Relaxed structures from a DFT study of SOCl2 adsorbed on bare CoSi2(111), ending in a Si-Co-Si trilayer

They can include metastable forms and reference structures, such as a clean host or a free molecule. Learned potentials proposed many of the starting structures, and made any amorphous part.

A slab (Cl2Co27OSSi54), relaxed in r2SCAN+rVV10 with the first 27 atoms held:
85
Lattice="11.2586 0 0 -5.6293 9.7502 0 0 0 29" pbc="T T F"
Si 0 0 5
Si 3.753 0 5
Si 7.506 0 5
Si -1.876 3.25 5
Si 1.876 3.25 5
Si 5.629 3.25 5
Si -3.753 6.5 5
Si 0 6.5 5
Si 3.753 6.5 5
Co 0 2.167 5.766
Co 3.753 2.167 5.766
Co 7.506 2.167 5.766
Co -1.876 5.417 5.766
Co 1.876 5.417 5.766
Co 5.629 5.417 5.766
Co -3.753 8.667 5.766
Co 0 8.667 5.766
Co 3.753 8.667 5.766
Si 1.876 1.083 6.532
Si 5.629 1.083 6.532
Si 9.382 1.083 6.532
Si 0 4.333 6.532
Si 3.753 4.333 6.532
Si 7.506 4.333 6.532
Si -1.876 7.583 6.532
Si 1.876 7.583 6.532
Si 5.629 7.583 6.532
Si 0.005 2.166 8.041
Si 3.758 2.166 8.041
Si 7.511 2.166 8.041
Si -1.871 5.412 8.041
Si 1.881 5.412 8.041
Si 5.634 5.411 8.042
Si -3.747 8.663 8.044
Si 0.005 8.662 8.042
Si 3.757 8.663 8.044
Co 1.882 1.083 8.842
Co 5.634 1.081 8.841
Co 9.387 1.083 8.842
Co 0.005 4.33 8.846
Co 3.757 4.33 8.844
Co 7.512 4.33 8.845
Co -1.871 7.578 8.844
Co 1.88 7.578 8.844
Co 5.634 7.578 8.842
Si -1.871 3.249 9.639
Si 1.88 3.249 9.639
Si 5.634 3.248 9.634
Si -3.748 6.496 9.639
Si 0.004 6.496 9.64
Si 3.757 6.496 9.638
Si -5.625 9.747 9.626
Si -1.872 9.747 9.628
Si 1.881 9.747 9.627
Si 1.886 1.081 11.138
Si 5.639 1.079 11.136
Si 9.392 1.081 11.138
Si 0.01 4.327 11.142
Si 3.761 4.328 11.14
Si 7.518 4.328 11.14
Si -1.865 7.574 11.14
Si 1.885 7.574 11.139
Si 5.639 7.575 11.137
Co -1.867 3.246 11.936
Co 1.884 3.246 11.936
Co 5.638 3.244 11.928
Co -3.746 6.496 11.937
Co 0.008 6.493 11.937
Co 3.763 6.496 11.935
Co -5.621 9.744 11.918
Co -1.867 9.745 11.92
Co 1.883 9.746 11.919
Si 0.005 2.159 12.593
Si 3.758 2.162 12.589
Si 7.511 2.162 12.589
Si -1.874 5.415 12.599
Si 1.884 5.415 12.598
Si 5.635 5.408 12.586
Si -3.744 8.667 12.573
Si 0.006 8.664 12.586
Si 3.755 8.667 12.572
S 5.624 7.572 15.381
O 5.635 6.315 16.08
Cl -4.059 8.741 16.159
Cl 4.021 8.708 16.154

A slab (Cl2Co27OSSi54), relaxed in r2SCAN+rVV10 with the first 27 atoms held:
85
Lattice="11.2586 0 0 -5.6293 9.7502 0 0 0 29" pbc="T T F"
Si 0 0 5
Si 3.753 0 5
Si 7.506 0 5
Si -1.876 3.25 5
Si 1.876 3.25 5
Si 5.629 3.25 5
Si -3.753 6.5 5
Si 0 6.5 5
Si 3.753 6.5 5
Co 0 2.167 5.766
Co 3.753 2.167 5.766
Co 7.506 2.167 5.766
Co -1.876 5.417 5.766
Co 1.876 5.417 5.766
Co 5.629 5.417 5.766
Co -3.753 8.667 5.766
Co 0 8.667 5.766
Co 3.753 8.667 5.766
Si 1.876 1.083 6.532
Si 5.629 1.083 6.532
Si 9.382 1.083 6.532
Si 0 4.333 6.532
Si 3.753 4.333 6.532
Si 7.506 4.333 6.532
Si -1.876 7.583 6.532
Si 1.876 7.583 6.532
Si 5.629 7.583 6.532
Si 0.011 2.144 8.041
Si 3.759 2.169 8.047
Si 7.492 2.172 8.044
Si -1.897 5.417 8.043
Si 1.898 5.42 8.037
Si 5.628 5.423 8.04
Si -3.76 8.656 8.043
Si -0.01 8.681 8.043
Si 3.758 8.664 8.031
Co 1.891 1.064 8.841
Co 9.383 1.076 8.821
Co 0.005 4.325 8.824
Co 1.888 7.589 8.831
Co 5.622 7.585 8.84
Co 5.626 1.096 8.864
Co 3.767 4.336 8.855
Co 7.494 4.334 8.87
Co -1.885 7.575 8.87
Si 7.508 0 9.547
Si 1.886 3.238 9.529
Si 9.382 3.241 9.514
Si 0.013 6.499 9.47
Si 5.614 3.247 9.649
Si 3.754 6.503 9.626
Si 7.488 6.505 9.61
Si -5.628 9.746 9.592
Si -1.864 9.745 9.641
Si 1.906 1.058 11.117
Si 9.389 1.088 11.096
Si -0.039 4.321 11.126
Si 3.747 4.356 11.149
Si 1.889 7.602 11.112
Si 5.569 7.592 11.113
Si 5.612 1.09 11.168
Si 7.431 4.38 11.176
Si -1.939 7.592 11.19
Co -0.023 6.492 11.698
Co 7.522 0.027 11.814
Co 1.838 3.252 11.789
Co 9.329 3.269 11.774
Co 0 0.021 11.888
Co 3.719 6.52 11.945
Co 7.437 6.555 11.903
Co 5.57 3.247 11.976
Co -1.819 9.725 11.978
Si -0.052 2.186 12.432
Si 1.844 5.416 12.439
Si 7.49 2.188 12.476
Si -1.908 5.436 12.519
Si 0.072 8.612 12.513
Si 3.765 8.695 12.521
Si 3.666 2.194 12.599
Si 5.588 5.44 12.596
Si -3.834 8.712 12.63
S 3.266 0.048 14.073
O 3.129 1.715 14.172
Cl 0.556 8.403 14.539
Cl -1.722 5.431 14.591

A slab (Cl2Co27OSSi54), relaxed in r2SCAN+rVV10 with the first 27 atoms held:
85
Lattice="11.2586 0 0 -5.6293 9.7502 0 0 0 29" pbc="T T F"
Si 0 0 5
Si 3.753 0 5
Si 7.506 0 5
Si -1.876 3.25 5
Si 1.876 3.25 5
Si 5.629 3.25 5
Si -3.753 6.5 5
Si 0 6.5 5
Si 3.753 6.5 5
Co 0 2.167 5.766
Co 3.753 2.167 5.766
Co 7.506 2.167 5.766
Co -1.876 5.417 5.766
Co 1.876 5.417 5.766
Co 5.629 5.417 5.766
Co -3.753 8.667 5.766
Co 0 8.667 5.766
Co 3.753 8.667 5.766
Si 1.876 1.083 6.532
Si 5.629 1.083 6.532
Si 9.382 1.083 6.532
Si 0 4.333 6.532
Si 3.753 4.333 6.532
Si 7.506 4.333 6.532
Si -1.876 7.583 6.532
Si 1.876 7.583 6.532
Si 5.629 7.583 6.532
Si 0.019 2.195 8.048
Si 3.757 2.183 8.039
Si 7.502 2.192 8.04
Si -1.875 5.426 8.037
Si 1.875 5.414 8.024
Si 5.628 5.413 8.033
Si 3.751 8.638 8.044
Si -0.01 8.655 8.039
Si -3.731 8.648 8.053
Co 1.895 1.087 8.832
Co 5.632 1.095 8.837
Co 9.387 1.089 8.832
Co 3.749 4.34 8.828
Co 7.504 4.348 8.848
Co 0.007 4.359 8.85
Co -1.862 7.565 8.879
Co 1.865 7.558 8.858
Co 5.639 7.568 8.856
Si 0.018 0 9.499
Si 1.872 9.744 9.467
Si -1.874 3.27 9.559
Si 1.881 3.26 9.598
Si 5.626 3.267 9.587
Si 3.757 6.493 9.632
Si -1.863 9.742 9.613
Si -3.744 6.51 9.652
Si 0.001 6.49 9.688
Si 1.93 1.065 11.112
Si 9.387 1.12 11.145
Si 5.633 1.169 11.133
Si 0.01 4.363 11.135
Si 3.744 4.365 11.095
Si 7.47 4.368 11.146
Si 1.887 7.531 11.126
Si -1.853 7.576 11.171
Si 5.63 7.551 11.154
Co 7.518 0.003 11.707
Co 0.001 0.011 11.757
Co 9.366 3.271 11.829
Co 1.877 3.227 11.888
Co 5.587 3.288 11.879
Co -1.792 9.733 11.935
Co 3.741 6.499 11.957
Co -3.739 6.55 11.976
Co 0.023 6.457 12.084
Si -0.014 2.177 12.444
Si 0.087 8.701 12.406
Si 3.764 8.68 12.44
Si 7.49 2.175 12.549
Si -1.937 5.372 12.546
Si 3.712 2.227 12.62
Si 1.943 5.33 12.568
Si 5.632 5.435 12.607
Si -3.787 8.731 12.597
S 3.561 0.397 14.05
Cl 0.145 7.56 14.224
O -3.573 9.421 14.173
Cl 7.465 1.853 14.615

A slab (Cl2Co27OSSi54), relaxed in rev-vdW-DF2 with the first 27 atoms held:
85
Lattice="11.3464 0 0 -5.6732 9.8263 0 0 0 29.2262" pbc="T T F"
Si 0 0 5.039
Si 3.782 0 5.039
Si 7.564 0 5.039
Si -1.891 3.275 5.039
Si 1.891 3.275 5.039
Si 5.673 3.275 5.039
Si -3.782 6.551 5.039
Si 0 6.551 5.039
Si 3.782 6.551 5.039
Co 0 2.184 5.811
Co 3.782 2.184 5.811
Co 7.565 2.184 5.811
Co -1.891 5.459 5.811
Co 1.891 5.459 5.811
Co 5.673 5.459 5.811
Co -3.782 8.735 5.811
Co 0 8.735 5.811
Co 3.782 8.735 5.811
Si 1.891 1.091 6.583
Si 5.673 1.091 6.583
Si 9.455 1.091 6.583
Si 0 4.367 6.583
Si 3.782 4.367 6.583
Si 7.564 4.367 6.583
Si -1.891 7.642 6.583
Si 1.891 7.642 6.583
Si 5.673 7.642 6.583
Si 0.003 2.211 8.113
Si 3.784 2.182 8.096
Si 7.569 2.182 8.096
Si -1.89 5.457 8.095
Si 1.896 5.456 8.094
Si 5.677 5.46 8.096
Si -3.755 8.719 8.113
Si 0.003 8.736 8.094
Si 3.76 8.718 8.113
Co 1.893 1.088 8.898
Co 5.677 1.091 8.899
Co 9.462 1.089 8.899
Co 3.787 4.365 8.9
Co 7.568 4.366 8.899
Co 5.678 7.643 8.899
Co 0.004 4.403 8.962
Co -1.854 7.621 8.962
Co 1.86 7.62 8.963
Si 3.787 0 9.702
Si 7.568 0.001 9.705
Si -1.889 3.272 9.707
Si 1.898 3.272 9.703
Si 5.679 3.274 9.703
Si -3.78 6.547 9.707
Si 3.789 6.548 9.706
Si -5.669 9.824 9.709
Si 0.004 6.548 9.811
Si 1.895 1.086 11.209
Si 5.682 1.122 11.195
Si 9.463 1.087 11.211
Si 3.819 4.348 11.196
Si 7.547 4.349 11.196
Si 5.68 7.64 11.212
Si 0.007 4.404 11.294
Si -1.849 7.619 11.295
Si 1.867 7.621 11.293
Co 3.784 0.002 12.003
Co 7.573 0.001 12.007
Co -1.885 3.268 12.01
Co 1.899 3.267 12.004
Co 5.682 3.274 12.031
Co 3.792 6.549 12.009
Co -3.78 6.551 12.01
Co -5.67 9.822 12.027
Co 0.005 6.549 12.475
Si 0.004 2.168 12.7
Si 3.788 2.185 12.72
Si 7.569 2.182 12.722
Si -2.005 5.388 12.708
Si 2.013 5.389 12.699
Si 5.676 5.458 12.722
Si -3.791 8.742 12.7
Si 3.791 8.737 12.71
Si 0.005 8.871 12.698
S 0.154 6.637 14.572
O 1.277 7.286 15.24
Cl 0.009 4.704 15.559
Cl -1.593 7.478 15.559

A slab (Cl2Co27OSSi54), relaxed in vdW-DF2 with the first 27 atoms held:
85
Lattice="11.6053 0 0 -5.8027 10.0505 0 0 0 29.8932" pbc="T T F"
Si 0 0 5.154
Si 3.869 0 5.154
Si 7.737 0 5.154
Si -1.934 3.35 5.154
Si 1.934 3.35 5.154
Si 5.802 3.35 5.154
Si -3.869 6.7 5.154
Si 0 6.7 5.154
Si 3.869 6.7 5.154
Co 0 2.234 5.944
Co 3.869 2.234 5.944
Co 7.737 2.234 5.944
Co -1.934 5.584 5.944
Co 1.934 5.584 5.944
Co 5.802 5.584 5.944
Co -3.869 8.934 5.944
Co 0 8.934 5.944
Co 3.869 8.934 5.944
Si 1.934 1.116 6.733
Si 5.802 1.116 6.733
Si 9.671 1.116 6.733
Si 0 4.466 6.733
Si 3.869 4.466 6.733
Si 7.737 4.466 6.733
Si -1.934 7.817 6.733
Si 1.934 7.817 6.733
Si 5.802 7.817 6.733
Si -0.001 2.232 8.296
Si 3.885 2.216 8.294
Si 7.725 2.242 8.268
Si -1.934 5.592 8.293
Si 1.942 5.59 8.299
Si 5.813 5.569 8.275
Si -3.855 8.927 8.291
Si -0.002 8.95 8.279
Si 3.847 8.926 8.288
Co 5.821 1.117 9.121
Co 9.649 1.116 9.109
Co 0.009 4.465 9.146
Co 3.891 4.452 9.124
Co 7.73 4.461 9.085
Co -1.927 7.833 9.111
Co 1.917 7.828 9.143
Co 5.806 7.8 9.095
Co 1.939 1.098 9.17
Si 5.778 10.033 9.744
Si 1.951 3.356 9.813
Si 3.865 6.693 9.817
Si 5.83 3.34 9.944
Si 9.663 3.349 9.863
Si -3.855 6.696 9.859
Si -1.902 10.045 9.941
Si 7.735 0.003 9.962
Si -0.008 6.706 9.959
Si 7.729 4.463 11.427
Si 9.643 1.12 11.492
Si 5.864 1.166 11.468
Si 3.969 4.474 11.501
Si -1.919 7.838 11.489
Si 1.881 7.823 11.51
Si 5.845 7.822 11.492
Si 2.061 1.134 11.601
Si -0.009 4.504 11.56
Co 0.056 0.042 12.042
Co 1.983 3.407 12.136
Co 3.895 6.739 12.139
Co 9.666 3.344 12.195
Co -3.855 6.713 12.189
Co 5.856 3.364 12.331
Co -0.08 6.697 12.349
Co -1.827 10.042 12.302
Co 1.949 10.04 12.361
Si 0.021 2.257 12.9
Si 2 5.625 12.905
Si 3.936 8.971 12.865
Si 7.773 2.238 13.029
Si 3.921 2.251 12.991
Si -2.054 5.506 12.966
Si 5.827 5.607 12.97
Si -3.841 8.947 12.967
Si 0.091 8.981 13.19
O 1.79 6.084 14.56
S 0.249 6.928 14.594
Cl 0.109 2.278 15.027
Cl -4.006 8.927 15.093

A slab (Cl2Co27OSSi54), relaxed in rev-vdW-DF2 with the first 27 atoms held:
85
Lattice="11.3464 0 0 -5.6732 9.8263 0 0 0 29.2262" pbc="T T F"
Si 0 0 5.039
Si 3.782 0 5.039
Si 7.564 0 5.039
Si -1.891 3.275 5.039
Si 1.891 3.275 5.039
Si 5.673 3.275 5.039
Si -3.782 6.551 5.039
Si 0 6.551 5.039
Si 3.782 6.551 5.039
Co 0 2.184 5.811
Co 3.782 2.184 5.811
Co 7.565 2.184 5.811
Co -1.891 5.459 5.811
Co 1.891 5.459 5.811
Co 5.673 5.459 5.811
Co -3.782 8.735 5.811
Co 0 8.735 5.811
Co 3.782 8.735 5.811
Si 1.891 1.091 6.583
Si 5.673 1.091 6.583
Si 9.455 1.091 6.583
Si 0 4.367 6.583
Si 3.782 4.367 6.583
Si 7.564 4.367 6.583
Si -1.891 7.642 6.583
Si 1.891 7.642 6.583
Si 5.673 7.642 6.583
Si -0.01 2.197 8.101
Si 3.784 2.186 8.096
Si 7.574 2.187 8.094
Si -1.89 5.468 8.102
Si 1.878 5.473 8.116
Si 5.698 5.467 8.105
Si -3.762 8.716 8.099
Si 0.005 8.739 8.096
Si 3.774 8.744 8.105
Co 1.887 1.079 8.886
Co 5.675 1.097 8.888
Co 9.46 1.109 8.924
Co 3.794 4.383 8.904
Co 7.582 4.365 8.933
Co -1.858 7.631 8.935
Co 1.873 7.646 8.936
Co 5.685 7.65 8.894
Co -0.018 4.382 8.973
Si 1.906 3.269 9.603
Si 3.79 0.002 9.68
Si 7.56 0.01 9.703
Si 11.346 -0.001 9.71
Si 5.678 3.28 9.684
Si -3.773 6.555 9.701
Si 3.788 6.571 9.7
Si 9.452 3.271 9.77
Si 0.011 6.549 9.801
Si 1.903 1.054 11.18
Si 9.451 1.12 11.216
Si 5.658 1.151 11.17
Si 7.596 4.348 11.23
Si 3.802 4.417 11.208
Si -1.871 7.683 11.234
Si 1.877 7.664 11.25
Si 5.7 7.654 11.193
Si -0.043 4.376 11.294
Co 1.887 3.264 11.872
Co 3.79 0.016 11.998
Co 7.537 0.019 12.015
Co 5.666 3.33 12.011
Co -3.788 6.56 12.015
Co 3.79 6.657 12.035
Co 5.677 9.816 12.038
Co 9.444 3.23 12.167
Co 0.022 6.521 12.175
Si 0.085 2.125 12.64
Si 3.776 2.185 12.642
Si 7.46 2.139 12.684
Si 1.962 5.374 12.682
Si -1.952 5.508 12.66
Si -3.772 8.748 12.71
Si -0.013 8.851 12.709
Si 3.757 8.855 12.678
Si 5.697 5.444 12.769
S 3.988 6.272 14.185
O 2.611 5.279 14.292
Cl -1.887 4.192 14.408
Cl 0.015 7.441 14.399

A slab (Cl2Co27OSSi54), relaxed in vdW-DF2 with the first 27 atoms held:
85
Lattice="11.6053 0 0 -5.8027 10.0505 0 0 0 29.8932" pbc="T T F"
Si 0 0 5.154
Si 3.869 0 5.154
Si 7.737 0 5.154
Si -1.934 3.35 5.154
Si 1.934 3.35 5.154
Si 5.802 3.35 5.154
Si -3.869 6.7 5.154
Si 0 6.7 5.154
Si 3.869 6.7 5.154
Co 0 2.234 5.944
Co 3.869 2.234 5.944
Co 7.737 2.234 5.944
Co -1.934 5.584 5.944
Co 1.934 5.584 5.944
Co 5.802 5.584 5.944
Co -3.869 8.934 5.944
Co 0 8.934 5.944
Co 3.869 8.934 5.944
Si 1.934 1.116 6.733
Si 5.802 1.116 6.733
Si 9.671 1.116 6.733
Si 0 4.466 6.733
Si 3.869 4.466 6.733
Si 7.737 4.466 6.733
Si -1.934 7.817 6.733
Si 1.934 7.817 6.733
Si 5.802 7.817 6.733
Si 0 2.222 8.274
Si 7.751 2.229 8.284
Si 3.873 2.251 8.293
Si -1.952 5.576 8.297
Si 1.958 5.58 8.293
Si 5.813 5.609 8.278
Si -3.873 8.932 8.283
Si 0.006 8.934 8.298
Si 3.886 8.93 8.277
Co 1.929 1.115 9.102
Co 5.806 1.124 9.129
Co 9.691 1.109 9.089
Co 0.002 4.453 9.117
Co 7.721 4.465 9.129
Co 1.953 7.811 9.139
Co 5.817 7.831 9.105
Co 3.902 4.485 9.152
Co -1.941 7.81 9.156
Si 3.867 0.011 9.83
Si 1.95 3.345 9.816
Si 0.009 6.685 9.752
Si 0.006 0.001 9.937
Si 7.751 0.005 9.86
Si 9.662 3.339 9.857
Si 7.723 6.691 9.933
Si 5.806 3.347 9.962
Si 3.902 6.721 9.97
Si 9.709 1.12 11.431
Si 5.826 7.86 11.449
Si 1.932 1.101 11.467
Si 5.808 1.141 11.521
Si -0.015 4.414 11.522
Si 7.739 4.427 11.495
Si 3.921 4.539 11.519
Si 2.016 7.84 11.542
Si -1.995 7.768 11.581
Co 0.031 6.691 12.049
Co 1.968 3.35 12.136
Co 7.751 0.027 12.19
Co 9.667 3.328 12.193
Co -1.936 10.017 12.159
Co 0.026 0.014 12.321
Co 7.663 6.651 12.299
Co 5.79 3.359 12.362
Co 3.946 6.814 12.375
Si 3.852 2.185 12.915
Si -1.925 5.572 12.946
Si 1.935 5.568 12.868
Si 0.019 8.935 12.916
Si 0.014 2.242 12.962
Si 7.736 2.224 12.981
Si -3.872 8.918 12.983
Si 3.861 9.101 12.991
Si 5.793 5.49 13.196
O 2.4 5.496 14.528
S 3.945 6.347 14.605
Cl 0.034 8.866 15.043
Cl -1.728 5.551 15.065
